Relaxed structures: P-6m2 WC(10-10) on P-4m2 AlGaAs2(001) [zincblende (100)]

4 cells of WC(10-10) on 2 of AlGaAs2(001), with [1-210] along [110]; the film is strained by −0.3% and −2.7% in the plane and +0.9% along its normal. The learned potential PET-MAD placed the film on the substrate, for up to three pairs of terminations. DFT then relaxed up to 6 Å on each side of the interface, with the rest of the substrate held and the rest of the film rigid, and the same atoms of each slab alone.

The interface (8 Al, 16 As, 20 C, 8 Ga and 20 W atoms), relaxed in r2SCAN+rVV10:
72
Lattice="3.9959 3.9959 0 -3.9959 3.9959 0 0 0 46.08" pbc="T T F"
Ga 0 0 6.571
As -0.003 2.283 6.62
As 0 5.709 6.623
Al -1.999 5.991 8.115
Al 1.997 5.99 8.117
As -2.003 3.994 9.553
As 2.004 3.992 9.552
Ga 0 0 10.966
Ga 0 3.996 10.966
As 0 1.998 12.387
As 0 5.994 12.387
Al -1.998 1.998 13.802
Al 1.998 1.998 13.802
As -1.998 3.996 15.216
As 1.998 3.996 15.216
Ga 0 0 16.637
Ga 0 3.996 16.637
As 0 1.998 18.058
As 0 5.994 18.058
Al -1.998 1.998 19.473
Al 1.998 1.998 19.473
As -1.998 3.996 20.888
As 1.998 3.996 20.888
Ga 0.002 0.047 22.301
Ga -0.002 3.98 22.301
As -0.011 6.011 23.689
As 0.022 2.011 23.77
Al -1.903 6.014 25.244
Al 1.919 5.965 25.165
As 1.357 3.942 26.644
As -2.277 3.954 26.591
Ga -0.315 1.263 26.821
C -1.993 3.934 28.561
C 1.99 3.936 28.568
C -0.018 1.922 28.651
C -0.005 5.941 28.707
W 0 3.95 29.366
W -1.986 5.931 29.372
W 1.979 5.939 29.399
W -0.001 7.912 29.405
C 0.994 2.936 31.045
C -1.004 4.927 31.051
C 2.988 4.925 31.057
C 0.995 6.931 31.071
W -1.003 2.934 31.909
W -3.002 4.933 31.909
W 0.992 4.928 31.908
W -1.007 6.927 31.91
C -0.005 1.935 33.59
C -2.003 3.933 33.59
C 1.993 3.933 33.59
C -0.005 5.931 33.59
W -0.008 3.934 34.445
W -2.006 5.932 34.445
W 1.99 5.932 34.445
W -0.008 7.93 34.445
C 0.991 2.934 36.128
C -1.007 4.932 36.128
C 2.989 4.932 36.128
C 0.991 6.93 36.128
W -1.007 2.935 36.994
W -3.005 4.933 36.994
W 0.991 4.933 36.994
W -1.007 6.931 36.994
C -0.009 1.934 38.697
C -2.007 3.932 38.697
C 1.989 3.932 38.697
C -0.009 5.93 38.697
W -0.008 3.933 39.457
W -2.006 5.931 39.457
W 1.99 5.931 39.457
W -0.008 7.929 39.457

The strained slab of P-6m2 WC(10-10) alone (20 C and 20 W atoms), relaxed in r2SCAN+rVV10:
40
Lattice="3.9959 3.9959 0 -3.9959 3.9959 0 0 0 24" pbc="T T F"
C -0.019 2.099 6.634
C -2.018 4.098 6.634
C 1.978 4.098 6.634
C -0.02 6.095 6.634
W -0.02 0.102 7.259
W -2.018 2.099 7.259
W 1.978 2.099 7.259
W -0.02 4.098 7.259
C -1.019 1.1 8.977
C -3.017 3.098 8.977
C 0.979 3.098 8.977
C -1.019 5.096 8.977
W 0.979 1.1 9.819
W -1.019 3.098 9.819
W 2.977 3.098 9.819
W 0.979 5.096 9.819
C -0.019 2.099 11.505
C -2.017 4.097 11.505
C 1.979 4.097 11.505
C -0.019 6.095 11.505
W -0.022 0.101 12.36
W -2.02 2.099 12.36
W 1.976 2.099 12.36
W -0.022 4.097 12.36
C -1.022 1.1 14.043
C -3.019 3.098 14.043
C 0.976 3.098 14.043
C -1.021 5.096 14.043
W 0.977 1.1 14.909
W -1.021 3.098 14.909
W 2.975 3.098 14.909
W 0.977 5.096 14.909
C -0.023 2.097 16.612
C -2.021 4.095 16.612
C 1.975 4.095 16.612
C -0.023 6.093 16.612
W -0.022 0.101 17.372
W -2.02 2.099 17.372
W 1.976 2.099 17.372
W -0.022 4.096 17.372
